Relaxed surfaces of Hf7N10Ge2 (P-3m1)

Miller indices refer to the conventional cell with roughly a = 3.2 Å, c = 25.6 Å. A slab's termination, or an adsorbate's site, needn't be the most stable one. Unless it was free, the lattice is the bulk crystal's, which may come from another functional.

A (0001) slab (2 Ge, 7 Hf and 10 N atoms), relaxed in r2SCAN:
19
Lattice="3.1799 0 0 -1.5899 2.7539 0 0 0 37.8453" pbc="T T F"
N 1.59 0.918 7.485
Ge 0 1.836 8.009
N 0 1.836 9.88
Hf 0 0 11.017
N 1.59 0.918 12.337
Hf 0 1.836 13.665
N 0 0 14.984
Hf 1.59 0.918 16.298
N 0 1.836 17.607
Hf 0 0 18.923
N 1.59 0.918 20.238
Hf 0 1.836 21.547
N 0 0 22.862
Hf 1.59 0.918 24.18
N 0 1.836 25.508
Hf 0 0 26.829
N 1.59 0.918 27.965
Ge 1.59 0.918 29.836
N 0 1.836 30.36
